Relaxed structures from a DFT study of H on N's site at the perfect basal screw dislocation in GaN (P63mc)

They can include metastable forms and reference structures, such as a clean host or a free molecule. Learned potentials proposed many of the starting structures, and made any amorphous part.

The defect in the dipole's cell (Ga288HN287, charge -1, net moment 1 μB), relaxed in r2SCAN:
576
Lattice="16.6421 -15.5336 1.5917 16.5744 15.5336 -1.592 0 0 12.7345" pbc="T T T"
N 23.263 7.474 -0.706
Ga 10.364 8.074 -0.612
N 12.206 7.444 -0.464
Ga 21.427 8.109 -0.532
N 21.432 10.061 -0.498
Ga 12.196 10.678 -0.46
N 21.411 4.922 -0.445
Ga 12.22 5.496 -0.416
N 17.733 7.468 -0.416
Ga 15.892 8.099 -0.398
N 15.894 10.048 -0.387
Ga 17.73 10.69 -0.39
N 15.9 4.869 -0.325
Ga 17.735 5.518 -0.345
N 17.726 12.639 -0.308
Ga 15.884 13.274 -0.271
N 12.208 2.26 -0.193
N 17.721 2.281 -0.177
Ga 15.892 2.919 -0.168
N 15.928 -0.314 0.114
N 21.346 -0.34 0.066
Ga 17.757 0.332 0.073
Ga 23.087 0.48 0.086
Ga 12.248 0.316 0.169
N 3.859 2.276 0.221
Ga 29.722 2.908 0.242
N 17.773 -2.9 0.306
Ga 15.936 -2.264 0.284
N 12.251 -2.912 0.38
Ga 21.453 -2.285 0.379
N 10.436 -0.322 0.371
N 25.984 2.275 0.382
Ga 10.418 -2.265 0.527
N 10.408 -5.485 0.649
Ga 23.286 -4.92 0.644
N 23.248 -3.006 0.607
Ga 7.61 2.899 0.568
N 7.612 4.846 0.619
Ga 26.05 5.51 0.629
Ga 6.7 -4.839 0.934
Ga 24.196 2.953 0.927
N 24.214 4.905 0.927
Ga 24.201 8.097 0.871
N 27.008 -5.512 0.967
N 6.689 -2.884 0.964
Ga 9.444 5.481 0.971
N 9.431 7.429 0.965
Ga 26.978 -2.246 1.131
N 20.494 7.488 1.075
Ga 13.132 8.089 1.135
N 13.134 10.036 1.131
Ga 20.5 10.688 1.113
Ga 4.852 -2.266 1.181
N 9.394 2.244 1.243
N 13.148 4.856 1.197
N 18.659 4.883 1.248
Ga 20.491 5.542 1.155
N 14.973 7.456 1.194
Ga 18.655 8.109 1.17
N 18.658 10.058 1.191
Ga 14.967 10.683 1.208
N 28.825 -2.911 1.251
Ga 6.645 0.351 1.327
N 20.473 2.29 1.308
Ga 14.981 5.506 1.256
N 14.965 12.631 1.304
Ga 18.652 13.274 1.291
N 4.838 -0.316 1.403
N 26.896 -0.323 1.374
N 14.972 2.273 1.441
Ga 13.139 2.91 1.389
Ga 18.65 2.929 1.389
N 32.529 -0.312 1.493
Ga 1.138 0.332 1.504
Ga 28.738 0.314 1.507
H 23.887 -0.951 1.655
N 18.693 -0.308 1.688
Ga 15.009 0.325 1.692
Ga 20.526 0.343 1.662
N 14.989 -13.257 1.756
Ga 18.675 -12.612 1.771
N 13.184 -0.32 1.777
N 28.78 2.268 1.822
N 18.694 -10.663 1.924
Ga 15.007 -10.029 1.937
N 15.015 -2.904 1.894
Ga 13.177 -2.269 1.946
Ga 18.706 -2.259 1.887
Ga 4.793 2.924 1.851
N 13.174 -10.671 2.008
Ga 20.531 -10.028 2.009
N 15.009 -8.077 1.998
Ga 18.696 -7.435 2.012
N 18.7 -5.485 1.994
Ga 15.014 -4.854 1.989
N 20.541 -2.894 2
Ga 9.449 0.318 1.955
N 6.59 2.241 2.033
Ga 26.945 2.9 2.002
N 20.53 -8.084 2.103
Ga 13.168 -7.443 2.067
N 13.175 -5.492 2.073
Ga 20.544 -4.849 2.069
N 9.466 -8.067 2.233
N 9.465 -2.899 2.16
N 26.981 4.866 2.185
Ga 6.663 5.483 2.202
Ga 24.235 -7.461 2.315
N 24.236 -5.51 2.287
Ga 9.473 -4.851 2.255
Ga 24.211 -2.436 2.262
N 7.634 -5.479 2.502
Ga 7.641 -2.253 2.546
Ga 23.274 5.499 2.55
N 23.267 7.462 2.482
Ga 26.083 -4.882 2.554
N 23.228 2.398 2.595
N 10.39 4.843 2.602
Ga 10.369 8.066 2.573
N 26.059 -2.935 2.677
N 21.417 4.914 2.738
N 12.211 7.44 2.719
Ga 21.432 8.104 2.655
N 21.433 10.058 2.687
Ga 12.209 10.671 2.722
N 3.917 -2.893 2.772
N 7.692 -0.31 2.763
Ga 23.475 0.406 2.813
Ga 10.38 2.902 2.832
Ga 21.414 2.961 2.849
Ga 12.222 5.494 2.767
Ga 17.741 5.514 2.84
N 17.736 7.465 2.768
Ga 15.895 8.096 2.786
N 15.896 10.046 2.795
Ga 17.732 10.689 2.794
Ga 29.764 -2.26 2.862
N 15.905 4.869 2.859
N 17.729 12.639 2.875
Ga 15.887 13.274 2.91
N 29.768 -0.314 3.042
Ga 3.898 0.341 3.044
N 12.207 2.261 2.991
N 17.733 2.283 3.007
Ga 15.901 2.918 3.015
N 2.074 -0.311 3.067
Ga 31.589 0.33 3.097
N 21.601 -0.281 3.236
Ga 25.877 0.375 3.216
N 17.752 -13.255 3.34
N 15.945 -0.312 3.298
Ga 17.779 0.335 3.257
Ga 15.916 -12.615 3.357
Ga 12.247 0.317 3.353
N 3.858 2.275 3.403
Ga 29.724 2.918 3.416
N 15.935 -10.664 3.515
Ga 17.77 -10.022 3.521
N 17.779 -2.895 3.489
Ga 15.942 -2.262 3.467
N 21.463 -10.662 3.601
Ga 12.238 -10.032 3.618
N 17.772 -8.072 3.597
Ga 15.932 -7.438 3.588
N 15.939 -5.487 3.582
Ga 17.779 -4.846 3.575
N 12.25 -2.913 3.564
Ga 21.517 -2.233 3.574
N 10.436 -0.322 3.555
N 12.239 -8.076 3.665
Ga 21.464 -7.448 3.706
N 21.47 -5.5 3.677
Ga 12.246 -4.861 3.669
Ga 10.417 -2.266 3.71
N 26.04 2.357 3.653
Ga 10.397 -7.444 3.816
N 10.406 -5.489 3.835
Ga 7.609 2.899 3.751
N 7.613 4.846 3.803
Ga 26.048 5.485 3.823
N 23.301 -8.101 3.886
Ga 23.31 -4.874 3.876
N 23.312 -2.925 3.889
N 27.022 -5.526 4.149
Ga 6.7 -4.841 4.118
N 6.688 -2.885 4.148
N 24.208 4.875 4.136
Ga 24.203 8.091 4.056
Ga 24.215 2.902 4.157
Ga 9.445 5.48 4.156
N 9.435 7.428 4.152
Ga 27.022 -2.249 4.32
Ga 20.503 5.528 4.34
N 20.498 7.478 4.262
Ga 13.134 8.084 4.319
N 13.139 10.03 4.316
Ga 20.5 10.687 4.297
N 28.858 -2.92 4.428
Ga 4.851 -2.267 4.364
N 9.393 2.244 4.426
N 13.149 4.855 4.381
N 18.667 4.879 4.434
Ga 14.983 5.504 4.439
N 14.976 7.453 4.378
Ga 18.659 8.104 4.354
N 18.659 10.054 4.375
Ga 14.972 10.68 4.392
Ga 6.643 0.35 4.51
N 20.5 2.291 4.487
N 14.977 12.627 4.488
Ga 18.652 13.273 4.476
N 4.836 -0.316 4.586
N 27.101 -0.32 4.567
N 14.975 2.272 4.621
Ga 13.141 2.91 4.572
Ga 18.67 2.924 4.571
N 32.532 -0.31 4.669
Ga 1.142 0.333 4.684
Ga 28.873 0.334 4.675
N 18.757 -0.3 4.847
Ga 20.617 0.351 4.796
N 14.992 -13.254 4.934
Ga 15.014 0.324 4.87
Ga 18.676 -12.61 4.951
N 13.187 -0.32 4.958
N 28.83 2.282 5.017
Ga 4.793 2.924 5.034
N 18.696 -10.66 5.105
Ga 15.008 -10.027 5.118
N 15.016 -2.904 5.074
Ga 13.178 -2.27 5.128
Ga 18.725 -2.252 5.061
Ga 9.447 0.318 5.138
N 13.173 -10.664 5.188
Ga 20.533 -10.023 5.19
N 15.01 -8.074 5.181
Ga 13.169 -7.442 5.248
Ga 18.699 -7.433 5.194
N 18.707 -5.482 5.175
Ga 15.014 -4.853 5.171
Ga 20.55 -4.841 5.246
N 20.557 -2.886 5.165
N 6.589 2.241 5.216
Ga 26.998 2.933 5.216
N 20.534 -8.077 5.283
N 13.176 -5.492 5.255
N 9.463 -2.9 5.344
N 9.465 -8.082 5.42
Ga 9.473 -4.852 5.439
N 26.997 4.885 5.394
Ga 6.662 5.483 5.385
Ga 24.24 -7.462 5.502
N 24.254 -5.516 5.481
Ga 24.312 -2.288 5.519
N 24.53 -0.436 5.515
N 7.634 -5.483 5.687
Ga 26.102 -4.889 5.738
Ga 7.64 -2.253 5.729
Ga 23.277 5.5 5.737
N 23.267 7.46 5.67
N 10.39 4.843 5.787
Ga 10.37 8.067 5.763
Ga 21.432 8.102 5.839
N 26.128 -2.969 5.865
N 7.69 -0.31 5.946
N 23.221 2.264 5.857
N 21.429 4.891 5.929
N 12.212 7.44 5.904
N 21.433 10.056 5.871
Ga 12.214 10.662 5.909
N 3.917 -2.894 5.956
Ga 29.778 -2.266 6.049
Ga 10.38 2.902 6.015
N 15.906 4.866 6.042
Ga 12.222 5.493 5.951
Ga 17.741 5.512 6.02
N 17.736 7.463 5.951
Ga 15.896 8.095 5.97
N 15.897 10.044 5.981
Ga 17.733 10.687 5.978
Ga 21.421 2.939 6.053
N 17.731 12.636 6.061
Ga 15.89 13.271 6.099
N 29.81 -0.32 6.246
Ga 3.898 0.341 6.228
Ga 26.125 0.274 6.223
N 12.207 2.26 6.172
N 17.738 2.279 6.182
Ga 15.904 2.915 6.195
N 2.074 -0.311 6.251
Ga 31.62 0.329 6.292
Ga 17.798 0.331 6.417
N 17.755 -13.255 6.521
Ga 15.921 -12.613 6.537
N 15.957 -0.311 6.47
N 21.465 -0.315 6.491
Ga 12.246 0.316 6.533
Ga 23.251 0.376 6.497
Ga 15.946 -2.262 6.644
N 3.859 2.275 6.586
Ga 29.755 2.922 6.607
N 15.936 -10.662 6.696
Ga 17.772 -10.022 6.702
N 12.249 -2.914 6.745
N 17.784 -2.894 6.661
N 10.435 -0.323 6.736
N 21.462 -10.661 6.783
Ga 12.252 -10.023 6.807
N 12.244 -8.07 6.849
N 17.774 -8.072 6.778
Ga 15.934 -7.437 6.77
N 15.941 -5.486 6.763
Ga 17.782 -4.845 6.754
Ga 21.496 -2.27 6.765
N 26.034 2.248 6.798
Ga 21.466 -7.444 6.888
N 21.471 -5.495 6.857
Ga 12.246 -4.862 6.851
Ga 10.416 -2.266 6.892
Ga 7.609 2.897 6.934
Ga 10.398 -7.447 6.997
N 10.406 -5.491 7.017
N 7.613 4.843 6.985
Ga 26.052 5.504 7.011
N 23.301 -8.101 7.069
Ga 23.316 -4.863 7.051
N 23.305 -2.927 7.059
Ga 24.202 8.1 7.239
N 27.025 -5.526 7.347
Ga 6.699 -4.841 7.3
N 6.688 -2.885 7.332
N 24.219 4.859 7.319
Ga 9.444 5.479 7.34
N 9.432 7.427 7.338
Ga 24.233 2.896 7.353
N 20.497 7.473 7.443
Ga 4.85 -2.267 7.548
Ga 27.041 -2.286 7.503
Ga 20.5 5.522 7.521
Ga 13.134 8.084 7.504
Ga 18.658 8.102 7.537
N 13.139 10.03 7.507
Ga 20.5 10.688 7.48
N 28.876 -2.93 7.618
N 9.394 2.243 7.609
N 13.147 4.856 7.565
N 18.661 4.88 7.618
Ga 14.981 5.504 7.621
N 14.975 7.453 7.561
N 18.659 10.053 7.56
Ga 14.971 10.679 7.577
Ga 6.643 0.35 7.694
N 20.477 2.286 7.684
N 14.975 12.627 7.677
Ga 18.651 13.273 7.662
N 27.113 -0.351 7.759
N 4.835 -0.316 7.771
N 14.972 2.271 7.799
Ga 13.139 2.91 7.753
Ga 18.652 2.927 7.755
N 32.542 -0.314 7.869
Ga 1.149 0.332 7.875
Ga 28.887 0.323 7.866
N 18.697 -0.309 8.048
Ga 15.01 0.323 8.042
Ga 20.524 0.348 8.031
N 15.015 -13.255 8.124
Ga 18.676 -12.61 8.134
N 13.184 -0.321 8.135
Ga 18.704 -2.26 8.248
N 28.831 2.275 8.192
Ga 4.791 2.922 8.217
N 18.696 -10.66 8.288
Ga 15.017 -10.024 8.303
N 15.015 -2.905 8.251
Ga 13.178 -2.27 8.307
Ga 9.448 0.317 8.321
N 13.185 -10.661 8.375
Ga 20.533 -10.023 8.372
N 15.012 -8.073 8.363
Ga 13.171 -7.441 8.433
Ga 18.697 -7.436 8.376
N 13.176 -5.491 8.438
N 18.701 -5.486 8.357
Ga 15.014 -4.854 8.352
Ga 20.545 -4.851 8.43
N 20.535 -2.898 8.352
N 6.589 2.24 8.4
Ga 26.993 2.908 8.369
N 20.533 -8.077 8.464
N 9.465 -2.899 8.527
N 24.373 -0.332 8.508
N 9.464 -8.073 8.607
Ga 9.474 -4.85 8.621
N 26.998 4.864 8.563
Ga 6.661 5.477 8.566
Ga 24.238 -7.46 8.684
N 24.249 -5.514 8.66
Ga 24.269 -2.248 8.653
N 23.266 7.464 8.848
N 7.634 -5.478 8.87
Ga 26.085 -4.872 8.92
Ga 7.641 -2.252 8.913
Ga 23.271 5.507 8.912
Ga 10.366 8.075 8.944
N 26.083 -2.934 9.041
N 23.198 2.263 9.044
N 10.39 4.841 8.97
Ga 21.429 8.105 9.019
N 3.916 -2.893 9.141
N 7.691 -0.31 9.129
N 21.424 4.894 9.112
Ga 12.22 5.495 9.134
N 12.208 7.443 9.088
N 17.733 7.466 9.134
N 21.433 10.058 9.054
Ga 12.204 10.67 9.092
Ga 29.776 -2.268 9.241
Ga 10.38 2.9 9.199
Ga 21.403 2.942 9.241
N 15.899 4.869 9.225
Ga 17.734 5.516 9.202
Ga 15.892 8.097 9.154
N 15.894 10.046 9.167
Ga 17.731 10.688 9.162
N 17.726 12.638 9.246
Ga 26.059 0.3 9.318
Ga 15.884 13.273 9.287
N 2.074 -0.312 9.443
N 29.801 -0.322 9.445
Ga 3.897 0.341 9.415
N 12.209 2.26 9.356
N 17.717 2.28 9.365
Ga 15.889 2.919 9.378
Ga 31.613 0.328 9.484
Ga 17.745 0.333 9.605
N 17.762 -13.255 9.709
Ga 15.929 -12.613 9.728
N 15.921 -0.316 9.654
N 21.432 -0.314 9.686
Ga 12.249 0.316 9.716
N 17.767 -2.903 9.844
Ga 15.933 -2.265 9.828
Ga 23.23 0.376 9.773
N 3.859 2.275 9.772
Ga 29.746 2.918 9.791
N 15.94 -10.663 9.883
Ga 17.774 -10.023 9.887
N 15.935 -5.489 9.947
Ga 17.774 -4.852 9.937
N 12.251 -2.912 9.929
Ga 21.468 -2.271 9.949
N 10.437 -0.322 9.919
N 26.007 2.26 9.949
N 21.46 -10.664 9.965
Ga 12.253 -10.028 9.988
N 12.243 -8.074 10.033
N 17.772 -8.074 9.961
Ga 15.933 -7.439 9.955
N 21.47 -5.5 10.04
Ga 12.249 -4.859 10.035
Ga 21.466 -7.449 10.07
Ga 10.418 -2.265 10.076
Ga 7.61 2.898 10.118
N 23.298 -8.109 10.247
Ga 10.402 -7.438 10.181
N 10.408 -5.485 10.2
Ga 23.31 -4.853 10.221
N 23.292 -2.904 10.211
N 7.613 4.845 10.169
Ga 26.055 5.509 10.183
Ga 24.202 8.101 10.42
N 27.014 -5.513 10.527
Ga 6.699 -4.838 10.484
N 6.689 -2.883 10.516
Ga 24.214 2.943 10.506
N 24.219 4.892 10.489
Ga 9.446 5.478 10.523
N 9.433 7.425 10.518
N 20.493 7.482 10.623
Ga 4.851 -2.266 10.732
Ga 27.009 -2.266 10.681
N 13.146 4.857 10.749
Ga 20.489 5.535 10.699
N 14.972 7.456 10.745
Ga 13.13 8.089 10.688
Ga 18.654 8.107 10.719
N 13.131 10.036 10.689
N 18.658 10.056 10.743
Ga 20.499 10.689 10.663
N 28.847 -2.919 10.801
N 9.395 2.244 10.793
N 18.653 4.885 10.799
Ga 14.979 5.506 10.806
Ga 14.964 10.683 10.761
Ga 18.652 13.274 10.844
N 27.032 -0.325 10.899
Ga 6.644 0.351 10.878
N 20.446 2.288 10.863
Ga 13.137 2.911 10.939
Ga 18.63 2.934 10.936
N 14.957 12.633 10.86
N 4.838 -0.316 10.955
Ga 28.833 0.322 11.042
N 14.97 2.272 10.988
N 32.527 -0.313 11.063
Ga 1.138 0.332 11.063
N 18.642 -0.317 11.221
Ga 15.005 0.324 11.236
Ga 20.45 0.346 11.198
N 15.009 -13.256 11.307
Ga 18.676 -12.612 11.323
N 13.181 -0.321 11.325
N 15.014 -2.905 11.442
Ga 18.687 -2.266 11.429
N 28.807 2.274 11.368
Ga 4.793 2.924 11.402
N 18.694 -10.662 11.475
Ga 15.015 -10.027 11.488
N 15.011 -8.075 11.548
N 18.69 -5.493 11.54
Ga 15.014 -4.855 11.538
N 20.512 -2.918 11.527
Ga 13.177 -2.269 11.495
Ga 9.45 0.317 11.505
Ga 26.972 2.913 11.536
N 13.182 -10.665 11.558
Ga 20.531 -10.028 11.555
N 20.529 -8.084 11.644
Ga 13.17 -7.443 11.617
Ga 18.692 -7.441 11.56
N 13.175 -5.492 11.623
Ga 20.532 -4.865 11.61
N 24.286 -0.317 11.618
N 6.59 2.241 11.584
N 9.466 -2.897 11.71
N 26.991 4.867 11.738
N 9.467 -8.069 11.786
N 24.247 -5.532 11.821
Ga 9.475 -4.848 11.805
Ga 24.225 -2.258 11.829
Ga 6.662 5.481 11.752
Ga 24.238 -7.474 11.857
N 7.635 -5.477 12.052
Ga 26.07 -4.862 12.1
Ga 7.642 -2.252 12.097
N 23.173 2.354 12.149
Ga 23.266 5.52 12.091
N 26.05 -2.918 12.22
N 10.389 4.842 12.154
N 3.917 -2.893 12.323
N 7.693 -0.309 12.313
Ga 29.753 -2.261 12.425
Ga 10.38 2.901 12.384
Ga 21.373 2.979 12.402
Ga 26 0.326 12.492
N 2.076 -0.311 12.623
N 29.741 -0.315 12.633
Ga 3.898 0.341 12.597
Ga 31.572 0.326 12.671
N 17.755 -13.256 12.894
Ga 15.92 -12.616 12.916
N 15.936 -10.665 13.069
Ga 17.771 -10.024 13.073
N 17.772 -8.075 13.149
Ga 15.932 -7.439 13.14
N 15.936 -5.489 13.134
Ga 17.776 -4.851 13.126
N 21.461 -10.661 13.151
Ga 12.249 -10.031 13.171
N 12.242 -8.076 13.216
N 21.442 -5.523 13.225
Ga 12.249 -4.86 13.22
Ga 21.453 -7.464 13.255
N 23.298 -8.101 13.433
Ga 10.401 -7.438 13.364
